Relaxed structures from a DFT study of these cases:
- bis(ethylcyclopentadienyl)ruthenium adsorbed on a full inhibitor layer of 1,2,4-triazole (bound by triazole + OH* → C2H2N3* + H2O; 3.4 per nm²) on amorphous SiO2 with 4.1 OH per nm²
- the reaction [C2H2N3]* + Ru(EtCp)2 → EtCp* + [C2H2N3]Ru(EtCp) (Ru(EtCp)2 = bis(ethylcyclopentadienyl)ruthenium) at a full inhibitor layer of 1,2,4-triazole (bound by triazole + OH* → C2H2N3* + H2O; 3.4 per nm²) on amorphous SiO2 with 4.1 OH per nm²
- the reaction O-H* + Ru(EtCp)2 → O-Ru(EtCp)* + EtCpH (Ru(EtCp)2 = bis(ethylcyclopentadienyl)ruthenium) at a full inhibitor layer of 1,2,4-triazole (bound by triazole + OH* → C2H2N3* + H2O; 3.4 per nm²) on amorphous SiO2 with 4.1 OH per nm²
- bis(ethylcyclopentadienyl)ruthenium adsorbed on a full inhibitor layer of 1,2,4-triazole (bound by triazole + OH* → C2H2N3* + H2O; 3.4 per nm²), less one molecule per cell, on amorphous SiO2 with 4.1 OH per nm²
- the reaction O-H* + Ru(EtCp)2 → O-Ru(EtCp)* + EtCpH (Ru(EtCp)2 = bis(ethylcyclopentadienyl)ruthenium) at a full inhibitor layer of 1,2,4-triazole (bound by triazole + OH* → C2H2N3* + H2O; 3.4 per nm²), less one molecule per cell, on amorphous SiO2 with 4.1 OH per nm²
- the reaction [C2H2N3]* + Ru(EtCp)2 → EtCp* + [C2H2N3]Ru(EtCp) (Ru(EtCp)2 = bis(ethylcyclopentadienyl)ruthenium) at a full inhibitor layer of 1,2,4-triazole (bound by triazole + OH* → C2H2N3* + H2O; 3.4 per nm²), less one molecule per cell, on amorphous SiO2 with 4.1 OH per nm²

They can include metastable forms and reference structures, such as a clean host or a free molecule. Learned potentials proposed many of the starting structures, and made any amorphous part.

A slab (C24H35N15O55RuSi29), relaxed in r2SCAN+rVV10 with the first 34 atoms held:
159
Lattice="12.0481 0 0 -0.1842 12.0409 0 0 0 30" pbc="T T F"
H 6.495 8.504 6
H 1.397 2.37 6.221
H 5.891 4.253 6.189
H 11.44 11.547 6.236
O 0.269 11.591 6.618
O 0.771 2.226 6.933
O 8.161 3.645 7.092
H 10.633 4.226 7.212
Si 6.606 3.958 7.436
Si 6.571 8.685 7.449
Si 0.771 0.764 7.654
O 7.192 10.182 7.744
H 2.94 4.14 7.884
Si 9.444 3.98 8.027
O 5.941 2.668 8.148
O 7.549 7.546 8.092
O 5.076 8.57 8.086
O 2.237 0.405 8.21
O 6.488 5.182 8.481
O 9.145 0.083 8.704
O 11.695 0.874 8.784
O 9.067 5.368 8.81
O 3.884 10.753 8.875
O 9.703 2.679 8.951
Si 7.654 6.183 8.968
Si 7.948 10.878 9.001
Si 3.326 0.06 9.346
Si 10.2 1.178 9.301
Si 4.285 9.267 9.312
O 8.806 9.659 9.647
O 2.968 8.441 9.835
O 6.863 11.426 10.101
O 5.329 9.28 10.562
O 2.308 11.819 10.685
Si 3.001 4.305 9.334
O 2.997 5.899 9.483
O 4.471 1.164 9.661
Si 5.353 2.521 9.659
O 4.369 3.748 9.983
O 1.79 3.616 10.165
O 7.306 6.476 10.509
Si 2.856 7.032 10.595
O 6.533 2.645 10.773
O 10.333 1.098 10.907
Si 9.235 9.473 11.194
O 1.421 6.814 11.329
O 10.732 9.988 11.413
O 11.73 3.279 11.571
O 4.145 7.042 11.592
Si 1.299 3.327 11.685
O 9.029 7.973 11.741
Si 7.128 11.478 11.714
O 9.037 3.168 11.766
Si 10.452 2.365 11.927
Si 7.693 7.069 11.948
Si 4.995 8.399 11.932
Si 7.585 2.469 11.987
Si 2.013 0.306 12.133
O 7.892 0.883 12.077
O 8.234 10.38 12.072
O 1.977 1.939 12.215
O 0.323 11.842 12.325
O 6.444 7.96 12.518
O 1.688 4.588 12.668
Si 11.429 10.617 12.732
Si 1.177 6.133 12.785
O 5.956 11.196 12.806
O 4.016 9.254 12.895
O 8.081 5.886 12.958
O 2.771 11.625 13.236
O 0.255 9.375 13.287
O 10.74 1.817 13.416
O 11.704 6.131 13.394
O 7.048 2.86 13.468
O 10.275 11.245 13.699
O 1.912 7.196 13.789
Si 3.365 10.296 13.957
H 8.23 9.09 14.129
Si 10.204 0.655 14.388
Si 1.128 8.534 14.354
Si 5.905 11.385 14.435
Si 8.544 5.615 14.476
O 9.141 4.133 14.609
O 6.123 0.894 14.821
O 8.705 1.08 14.797
Si 7.342 1.957 14.8
N 5.884 5.81 14.931
Si 11.284 6.577 14.916
O 2.273 9.528 14.88
O 9.687 6.67 14.975
O 4.529 10.76 14.961
C 8.119 9.586 15.077
H 9.86 3.988 15.289
N 7.203 10.562 15.283
N 7.143 6.033 15.443
O 0.027 7.916 15.384
H 4.039 6.478 15.649
C 5.111 6.456 15.779
N 11.063 0.516 15.891
N 0.051 11.916 15.862
N 11.863 5.405 16.088
N 11.321 4.152 16.216
N 8.831 9.366 16.161
N 7.225 2.814 16.312
H 5.148 3.291 16.562
C 7.015 6.796 16.561
N 7.321 10.988 16.589
N 5.756 7.085 16.798
H 2.811 0.774 16.937
C 6.154 3.363 16.945
C 0.8 5.527 17.015
N 8.342 3.04 17.083
H 1.375 6.433 17.136
H 7.866 7.125 17.135
C 8.298 10.241 17.055
C 0.267 11.647 17.132
C 10.634 0.558 17.177
C -0.031 3.619 17.204
H 4.941 11.496 17.425
H 9.697 1.022 17.45
H 3.139 9.661 17.532
H 1.171 11.163 17.468
H 11.83 2.621 17.569
H 3.235 7.901 17.585
C 3.508 0.982 17.736
N 0.922 4.429 17.724
N 11.514 0.009 17.984
C 4.735 0.294 17.978
C 7.854 3.714 18.104
N 6.516 3.945 18.065
H 1.736 8.728 18.072
C 2.829 8.777 18.095
H 8.646 10.334 18.073
C 3.388 2.028 18.703
H 2.582 2.742 18.777
H 7.501 0.935 18.921
H 8.488 4.042 18.914
C 5.39 0.913 19.09
C 4.548 1.983 19.535
C 3.357 8.842 19.522
H 4.449 8.812 19.499
H 0.851 10.489 19.506
C 6.743 0.544 19.614
H 6.659 11.495 19.581
Ru 3.481 0.103 19.746
H 3.039 7.946 20.069
C 1.664 10.741 20.168
H 4.76 2.659 20.347
C 2.917 10.056 20.28
C 7.025 1.058 21.018
H 7.023 2.15 21.043
C 1.633 11.802 21.122
H 1.001 0.45 21.271
C 3.654 10.704 21.324
H 8 0.719 21.372
H 6.263 0.709 21.717
H 4.642 10.421 21.657
C 2.866 11.778 21.842
H 3.336 0.412 22.634

A slab (C24H35N15O55RuSi29), relaxed in r2SCAN+rVV10 with the first 34 atoms held:
159
Lattice="12.0481 0 0 -0.1842 12.0409 0 0 0 30" pbc="T T F"
H 6.495 8.504 6
H 1.397 2.37 6.221
H 5.891 4.253 6.189
H 11.44 11.547 6.236
O 0.269 11.591 6.618
O 0.771 2.226 6.933
O 8.161 3.645 7.092
H 10.633 4.226 7.212
Si 6.606 3.958 7.436
Si 6.571 8.685 7.449
Si 0.771 0.764 7.654
O 7.192 10.182 7.744
H 2.94 4.14 7.884
Si 9.444 3.98 8.027
O 5.941 2.668 8.148
O 7.549 7.546 8.092
O 5.076 8.57 8.086
O 2.237 0.405 8.21
O 6.488 5.182 8.481
O 9.145 0.083 8.704
O 11.695 0.874 8.784
O 9.067 5.368 8.81
O 3.884 10.753 8.875
O 9.703 2.679 8.951
Si 7.654 6.183 8.968
Si 7.948 10.878 9.001
Si 3.326 0.06 9.346
Si 10.2 1.178 9.301
Si 4.285 9.267 9.312
O 8.806 9.659 9.647
O 2.968 8.441 9.835
O 6.863 11.426 10.101
O 5.329 9.28 10.562
O 2.308 11.819 10.685
Si 3.001 4.306 9.333
O 2.999 5.9 9.48
O 4.471 1.164 9.661
Si 5.351 2.521 9.656
O 4.368 3.747 9.984
O 1.788 3.618 10.16
O 7.318 6.468 10.515
Si 2.856 7.031 10.594
O 6.539 2.645 10.76
O 10.333 1.101 10.908
Si 9.232 9.476 11.197
O 1.419 6.81 11.325
O 10.722 10.01 11.424
O 11.731 3.282 11.57
O 4.147 7.039 11.588
Si 1.301 3.33 11.681
O 9.031 7.973 11.746
Si 7.127 11.478 11.713
O 9.038 3.172 11.768
Si 10.453 2.369 11.927
Si 4.993 8.398 11.929
Si 7.584 2.472 11.978
Si 7.692 7.07 11.956
Si 2.016 0.31 12.133
O 7.885 0.886 12.084
O 8.234 10.384 12.076
O 1.979 1.942 12.209
O 0.328 11.844 12.34
O 6.445 7.968 12.512
O 1.699 4.588 12.663
Si 11.416 10.632 12.748
Si 1.182 6.132 12.785
O 5.952 11.182 12.797
O 4.008 9.254 12.882
O 8.056 5.899 12.993
O 2.788 11.639 13.23
O 0.224 9.376 13.299
O 10.736 1.832 13.421
O 7.033 2.879 13.448
O 11.716 6.113 13.409
O 10.282 11.271 13.734
O 1.915 7.207 13.777
Si 3.368 10.301 13.943
H 8.21 9.068 14.156
Si 1.121 8.538 14.346
Si 10.201 0.687 14.414
Si 5.907 11.379 14.425
Si 8.518 5.641 14.515
O 9.067 4.143 14.697
O 6.118 0.894 14.779
O 8.7 1.128 14.817
Si 7.322 1.978 14.782
Si 11.295 6.566 14.93
O 2.263 9.542 14.852
N 5.865 6.025 15.028
O 9.699 6.67 14.978
O 4.537 10.744 14.953
C 8.107 9.582 15.096
N 7.209 10.579 15.282
H 9.793 4.025 15.382
O 0.041 7.905 15.388
N 7.154 6.12 15.507
N 0.266 0.067 15.947
N 11.041 0.593 15.928
C 5.171 6.661 15.95
H 4.098 6.764 15.871
N 11.849 5.405 16.122
H 4.971 3.271 16.245
N 8.812 9.367 16.184
N 7.069 2.841 16.273
N 11.215 4.203 16.32
N 7.332 11.025 16.582
C 7.119 6.805 16.681
C 5.907 3.326 16.78
C 0.812 5.492 17.028
N 5.894 7.166 16.986
H 3.867 0.024 17.124
H 1.454 6.356 17.12
H 2.773 8.728 17.073
C 8.293 10.266 17.062
C 10.584 0.655 17.205
N 8.063 3.049 17.198
H 8.011 7.034 17.241
C 0.298 11.92 17.234
C 11.889 3.662 17.318
H 9.606 1.05 17.444
H 1.227 11.512 17.605
H 11.632 2.704 17.737
H 5.426 0.448 17.836
N 0.864 4.418 17.781
H 4.959 10.014 17.893
N 11.494 0.227 18.049
N 6.09 3.848 17.97
C 2.372 9.109 17.999
C 4.445 0.02 18.052
H 0.301 8.235 18.128
H 8.64 10.369 18.079
C 7.419 3.648 18.179
C 1.082 8.841 18.561
C 4.404 10.638 18.599
H 3.936 0.668 18.768
H 4.093 5.824 18.837
C 3.075 10.006 18.87
H 7.925 3.946 19.086
H 4.994 10.664 19.52
C 3.746 6.269 19.756
C 0.984 9.566 19.788
Ru 2.639 8.145 19.92
H 1.731 5.352 20.05
C 2.204 10.284 19.974
H 5.461 7.58 20.314
C 2.503 6.015 20.41
H 0.128 9.588 20.444
C 4.484 7.192 20.558
H 2.43 10.941 20.802
C 2.476 6.784 21.612
C 3.703 7.517 21.716
H 4.622 10.157 21.775
H 6.002 9.116 22.119
H 1.673 6.809 22.334
C 5.065 9.501 22.525
C 4.106 8.371 22.877
H 3.203 8.781 23.338
H 5.306 10.097 23.406
H 4.57 7.728 23.635

A slab (C24H35N15O55RuSi29), relaxed in r2SCAN+rVV10 with the first 34 atoms held:
159
Lattice="12.0481 0 0 -0.1842 12.0409 0 0 0 30" pbc="T T F"
H 6.495 8.504 6
H 1.397 2.37 6.221
H 5.891 4.253 6.189
H 11.44 11.547 6.236
O 0.269 11.591 6.618
O 0.771 2.226 6.933
O 8.161 3.645 7.092
H 10.633 4.226 7.212
Si 6.606 3.958 7.436
Si 6.571 8.685 7.449
Si 0.771 0.764 7.654
O 7.192 10.182 7.744
H 2.94 4.14 7.884
Si 9.444 3.98 8.027
O 5.941 2.668 8.148
O 7.549 7.546 8.092
O 5.076 8.57 8.086
O 2.237 0.405 8.21
O 6.488 5.182 8.481
O 9.145 0.083 8.704
O 11.695 0.874 8.784
O 9.067 5.368 8.81
O 3.884 10.753 8.875
O 9.703 2.679 8.951
Si 7.654 6.183 8.968
Si 7.948 10.878 9.001
Si 3.326 0.06 9.346
Si 10.2 1.178 9.301
Si 4.285 9.267 9.312
O 8.806 9.659 9.647
O 2.968 8.441 9.835
O 6.863 11.426 10.101
O 5.329 9.28 10.562
O 2.308 11.819 10.685
Si 3 4.305 9.332
O 2.998 5.899 9.479
O 4.471 1.164 9.661
Si 5.352 2.521 9.657
O 4.367 3.747 9.983
O 1.788 3.617 10.161
O 7.31 6.473 10.51
Si 2.857 7.031 10.592
O 6.534 2.647 10.766
O 10.332 1.101 10.907
Si 9.23 9.477 11.198
O 1.422 6.812 11.326
O 10.721 10.005 11.431
O 11.731 3.282 11.568
O 4.146 7.04 11.589
Si 1.3 3.327 11.682
O 9.026 7.975 11.744
Si 7.125 11.48 11.713
O 9.035 3.171 11.767
Si 10.451 2.37 11.925
Si 4.994 8.397 11.93
Si 7.582 2.471 11.983
Si 7.692 7.066 11.95
Si 2.016 0.307 12.134
O 7.887 0.886 12.077
O 8.234 10.387 12.077
O 1.978 1.94 12.211
O 0.328 11.842 12.336
O 6.444 7.96 12.515
O 1.697 4.586 12.664
Si 11.424 10.626 12.749
Si 1.184 6.131 12.783
O 5.95 11.19 12.8
O 4.013 9.251 12.892
O 8.071 5.883 12.965
O 2.781 11.629 13.234
O 0.242 9.375 13.296
O 10.741 1.826 13.414
O 11.715 6.123 13.396
O 7.032 2.865 13.458
O 1.919 7.2 13.782
O 10.306 11.261 13.757
Si 3.367 10.296 13.954
H 8.156 9.03 14.1
Si 1.129 8.532 14.35
Si 10.205 0.686 14.41
Si 5.907 11.378 14.43
Si 8.536 5.607 14.482
O 9.114 4.118 14.635
O 6.121 0.886 14.808
O 8.695 1.1 14.795
Si 7.326 1.967 14.793
Si 11.289 6.568 14.917
O 2.264 9.539 14.87
N 5.881 5.884 14.972
O 9.694 6.654 14.964
C 8.088 9.539 15.045
O 4.534 10.75 14.961
H 9.819 3.994 15.338
N 7.216 10.553 15.26
O 0.037 7.905 15.384
N 7.157 6.039 15.468
H 4.075 6.561 15.777
N 11.033 0.645 15.934
C 5.149 6.503 15.875
N 0.299 0.24 15.976
N 11.849 5.401 16.101
N 8.816 9.302 16.113
N 7.136 2.824 16.295
N 11.231 4.194 16.3
H 5.033 3.227 16.427
C 7.078 6.739 16.63
N 7.382 10.985 16.558
H 3.554 0.241 16.911
C 6.009 3.31 16.88
N 5.836 7.05 16.914
C 0.804 5.506 17.01
C 8.339 10.205 17.01
N 8.195 3.056 17.141
H 1.434 6.379 17.085
H 2.783 8.055 17.076
C 10.544 0.66 17.199
H 7.952 7.009 17.201
C 0.507 0.069 17.267
C 11.902 3.668 17.307
H 9.533 0.965 17.422
H 3.634 9.523 17.544
H 11.649 2.711 17.732
H 1.284 11.82 17.672
C 3.924 0.663 17.835
N 0.866 4.439 17.772
C 3.086 8.662 17.933
N 6.279 3.86 18.04
H 8.712 10.293 18.019
N 11.473 0.313 18.061
H 1.143 9.597 18.101
H 5.657 11.59 18.144
C 7.62 3.671 18.155
H 2.376 2.201 18.378
C 5.144 0.298 18.484
H 3.782 8.065 18.521
C 3.305 1.7 18.607
C 1.879 9.108 18.746
H 8.192 3.989 19.014
H 1.372 8.226 19.162
C 5.273 1.114 19.65
C 4.142 1.988 19.733
Ru 3.299 11.943 19.831
C 2.229 10.022 19.88
H 0.437 11.36 20.046
H 2.054 3.874 20.07
H 6.086 1.08 20.362
H 4.519 3.939 20.417
C 1.398 11.052 20.433
H 4.239 9.276 20.54
C 3.408 9.947 20.692
C 3.948 3.065 20.753
C 2.496 3.462 20.978
H 1.9 2.598 21.277
C 2.054 11.597 21.579
H 4.404 2.741 21.693
C 3.298 10.914 21.74
H 2.42 4.22 21.759
H 1.861 0.344 22.213
H 4.031 11.101 22.509

A slab (C24H35N15O55RuSi29), relaxed in r2SCAN+rVV10 with the first 34 atoms held:
159
Lattice="12.0481 0 0 -0.1842 12.0409 0 0 0 30" pbc="T T F"
H 6.495 8.504 6
H 1.397 2.37 6.221
H 5.891 4.253 6.189
H 11.44 11.547 6.236
O 0.269 11.591 6.618
O 0.771 2.226 6.933
O 8.161 3.645 7.092
H 10.633 4.226 7.212
Si 6.606 3.958 7.436
Si 6.571 8.685 7.449
Si 0.771 0.764 7.654
O 7.192 10.182 7.744
H 2.94 4.14 7.884
Si 9.444 3.98 8.027
O 5.941 2.668 8.148
O 7.549 7.546 8.092
O 5.076 8.57 8.086
O 2.237 0.405 8.21
O 6.488 5.182 8.481
O 9.145 0.083 8.704
O 11.695 0.874 8.784
O 9.067 5.368 8.81
O 3.884 10.753 8.875
O 9.703 2.679 8.951
Si 7.654 6.183 8.968
Si 7.948 10.878 9.001
Si 3.326 0.06 9.346
Si 10.2 1.178 9.301
Si 4.285 9.267 9.312
O 8.806 9.659 9.647
O 2.968 8.441 9.835
O 6.863 11.426 10.101
O 5.329 9.28 10.562
O 2.308 11.819 10.685
Si 2.989 4.314 9.329
O 2.934 5.901 9.516
O 4.464 1.172 9.662
Si 5.339 2.532 9.653
O 4.368 3.769 9.975
O 1.789 3.56 10.113
O 7.327 6.458 10.518
Si 2.806 7.042 10.63
O 6.516 2.646 10.773
O 10.35 1.121 10.907
Si 9.252 9.493 11.194
O 1.381 6.812 11.39
O 11.733 3.34 11.536
O 10.735 10.032 11.46
Si 1.309 3.341 11.646
O 4.129 7.043 11.593
O 9.029 3.213 11.694
O 9.048 7.992 11.711
Si 7.144 11.489 11.71
Si 10.451 2.432 11.872
Si 7.729 7.075 11.947
Si 5.004 8.383 11.921
Si 7.598 2.491 11.957
Si 2.031 0.309 12.138
O 7.896 0.902 12.084
O 8.258 10.405 12.079
O 1.925 1.933 12.195
O 0.398 11.74 12.439
O 6.458 7.948 12.505
O 1.778 4.585 12.598
Si 11.406 10.591 12.824
O 5.978 11.184 12.802
Si 1.205 6.106 12.879
O 4.046 9.265 12.881
O 8.184 5.938 12.981
O 2.891 11.705 13.197
O 10.685 1.914 13.375
O 7.122 2.899 13.455
O 0.052 9.287 13.476
O 11.877 5.943 13.716
O 1.985 7.268 13.746
O 10.289 11.33 13.779
Si 3.387 10.331 13.901
H 8.527 9.321 14.28
Si 10.229 0.775 14.392
Si 1.137 8.505 14.401
Si 5.904 11.375 14.42
Si 8.759 5.865 14.49
O 6.123 0.899 14.757
Si 7.325 1.968 14.766
O 9.245 4.351 14.82
O 9.941 6.893 14.833
O 2.22 9.642 14.773
O 8.73 1.15 14.898
H 1.156 3.519 14.879
N 6.095 5.95 15.032
O 4.534 10.753 14.956
C 8.254 9.787 15.211
N 7.182 10.602 15.341
Si 11.494 6.372 15.363
N 0.575 1.042 15.524
N 7.348 6.317 15.466
O 0.29 7.843 15.618
H 9.03 4.053 15.739
C 1.514 4.159 15.669
N 11.283 0.864 15.782
N 0.994 5.366 15.919
H 4.228 6.401 15.865
C 5.302 6.497 15.928
N 6.996 2.86 16.237
N 8.888 9.658 16.358
H 4.864 2.713 16.482
N 2.486 3.842 16.525
C 7.204 7.047 16.597
C 1.13 0.789 16.692
H 3.81 8.894 16.693
N 7.109 11.014 16.656
H 2.194 0.889 16.841
C 5.811 3.067 16.864
N 5.935 7.185 16.92
N 7.975 3.464 16.978
N 1.653 5.86 17.012
C 11.147 0.484 17.07
H 9.696 5.957 17.06
H 8.045 7.467 17.125
H 1.693 10.552 17.116
C 10.78 6.055 17.193
C 8.141 10.416 17.204
C 2.537 4.916 17.331
H 10.183 0.281 17.51
H 11.99 3.202 17.531
H 10.248 3.287 17.499
H 10.653 8.302 17.523
C 3.151 8.897 17.543
N 0.264 0.431 17.678
Ru 1.291 7.8 17.77
C 2.054 9.798 17.793
C 11.074 7.368 17.874
N 5.977 3.77 17.966
C 7.313 3.989 17.991
C 11.12 3.56 18.097
H 3.234 5.025 18.146
C 11.191 5.042 18.234
H 8.36 10.52 18.257
C 3.253 8.042 18.667
H 7.82 4.546 18.766
H 3.981 7.251 18.764
C 11.58 7.117 19.142
C 1.509 9.511 19.067
H 10.895 1.786 19.338
C 11.066 2.853 19.45
C 11.598 5.685 19.354
H 0.698 10.049 19.535
C 2.242 8.389 19.619
H 11.614 7.848 19.936
H -0.042 2.965 19.992
H 10.269 3.272 20.069
H 11.92 5.211 20.27
H 2.172 5.737 20.426
H 3.738 6.367 20.943
C 2.127 7.825 20.999
C 2.665 6.406 21.134
H 1.089 7.869 21.336
H 2.681 8.492 21.671
H 2.496 6.022 22.141

A slab (C15H24N12O55Si29), relaxed in r2SCAN+rVV10 with the first 34 atoms held:
135
Lattice="12.0481 0 0 -0.1842 12.0409 0 0 0 30" pbc="T T F"
H 6.495 8.504 6
H 1.397 2.37 6.221
H 5.891 4.253 6.189
H 11.44 11.547 6.235
O 0.269 11.591 6.618
O 0.771 2.226 6.933
O 8.161 3.645 7.092
H 10.633 4.226 7.212
Si 6.606 3.958 7.436
Si 6.571 8.685 7.449
Si 0.771 0.764 7.654
O 7.192 10.182 7.744
H 2.94 4.14 7.884
Si 9.444 3.98 8.027
O 5.941 2.668 8.148
O 7.549 7.546 8.092
O 5.076 8.57 8.086
O 2.237 0.405 8.21
O 6.488 5.182 8.481
O 9.145 0.083 8.704
O 11.695 0.874 8.784
O 9.067 5.368 8.81
O 3.884 10.753 8.875
O 9.703 2.679 8.951
Si 7.654 6.183 8.968
Si 7.948 10.878 9.001
Si 3.326 0.06 9.346
Si 10.2 1.178 9.301
Si 4.285 9.267 9.312
O 8.806 9.659 9.647
O 2.968 8.441 9.835
O 6.863 11.426 10.101
O 5.329 9.28 10.562
O 2.308 11.819 10.685
Si 2.997 4.294 9.328
O 2.958 5.884 9.497
O 4.469 1.167 9.663
Si 5.35 2.524 9.658
O 4.374 3.757 9.982
O 1.796 3.538 10.112
O 7.297 6.467 10.509
Si 2.829 7.033 10.596
O 6.525 2.641 10.781
O 10.32 1.102 10.906
Si 9.23 9.471 11.202
O 1.386 6.834 11.317
O 11.727 3.292 11.526
O 10.72 9.975 11.473
Si 1.301 3.309 11.64
O 4.128 7.039 11.585
O 9.009 7.969 11.735
Si 7.126 11.477 11.713
O 9.025 3.185 11.764
Si 10.447 2.389 11.896
Si 7.671 7.073 11.946
Si 4.976 8.395 11.926
Si 7.58 2.472 11.991
Si 1.998 0.285 12.136
O 7.881 0.884 12.097
O 8.233 10.385 12.079
O 1.943 1.921 12.217
O 0.317 11.8 12.335
O 6.425 7.964 12.517
O 1.734 4.587 12.566
Si 1.182 6.117 12.771
Si 11.42 10.595 12.798
O 5.946 11.18 12.795
O 4.005 9.253 12.892
O 8.03 5.902 12.982
O 2.755 11.609 13.245
O 10.733 1.864 13.389
O 11.755 6.025 13.449
O 0.202 9.349 13.392
O 7.058 2.862 13.482
O 1.937 7.193 13.744
O 10.291 11.281 13.769
Si 3.341 10.272 13.964
H 8.306 9.131 14.207
Si 10.245 0.715 14.399
Si 1.124 8.469 14.4
Si 5.889 11.36 14.42
Si 8.506 5.762 14.513
O 6.125 0.877 14.79
O 8.748 1.135 14.843
Si 7.339 1.939 14.792
O 8.969 4.249 14.816
O 9.718 6.771 14.884
O 2.27 9.492 14.896
H 2.405 4.868 15.022
Si 11.313 6.441 15
O 4.513 10.756 14.96
H 1.412 3.438 15.076
N 5.872 5.946 15.148
C 8.165 9.663 15.133
N 7.195 10.592 15.299
O 0.098 7.78 15.444
N 7.158 6.269 15.516
N 0.411 0.108 15.727
H 3.708 2.903 15.711
C 1.953 4.146 15.714
N 11.251 0.762 15.82
H 8.874 4.015 15.792
H 11.122 4.187 15.808
H 4.075 6.42 16.118
C 5.154 6.481 16.116
C 11.599 5.072 16.242
N 8.888 9.531 16.222
N 7.12 2.658 16.387
C 3.076 3.417 16.439
C 0.977 4.826 16.615
N 7.288 11.082 16.587
C 7.105 6.96 16.684
C 0.973 0.375 16.888
C 11.191 1.377 17.027
H 5.296 1.767 17.049
N 8.08 3.392 17.039
H 3.709 4.105 17.002
H 2.672 2.685 17.141
N 5.865 7.115 17.089
C 8.309 10.415 17.078
H 1.762 12.026 17.144
H 7.99 7.35 17.163
H 10.339 1.964 17.34
C 6.15 2.375 17.293
C 10.979 5.591 17.501
H 9.943 5.882 17.604
N 0.234 1.152 17.725
C 1.155 5.24 17.896
H 8.648 10.567 18.092
C 7.602 3.522 18.261
C 11.953 5.724 18.431
N 6.413 2.911 18.465
H 2.079 5.181 18.456
H 8.137 4.071 19.02
H 11.823 6.124 19.428

A molecule (C9H11N3Ru), relaxed in r2SCAN+rVV10:
24
C9H11N3Ru
C 3.199 1.114 -0.803
N 3.285 1.791 -1.957
C 2.012 2.134 -2.205
N 1.176 1.706 -1.263
N 1.951 1.039 -0.347
H 4.038 0.676 -0.287
H 1.687 2.698 -3.064
Ru -0.032 0.91 0.215
C -2.106 0.508 0.053
C -1.391 -0.658 0.511
C -1.34 -1.974 -0.193
C -0.056 -2.759 0.047
C -0.782 -0.322 1.77
C -1.072 1.045 2.048
C -1.9 1.556 0.988
H -2.659 0.577 -0.872
H -2.203 -2.57 0.129
H -1.476 -1.796 -1.264
H 0.055 -3.029 1.098
H 0.815 -2.169 -0.243
H -0.055 -3.682 -0.532
H -0.165 -0.971 2.371
H -0.714 1.609 2.895
H -2.267 2.567 0.905
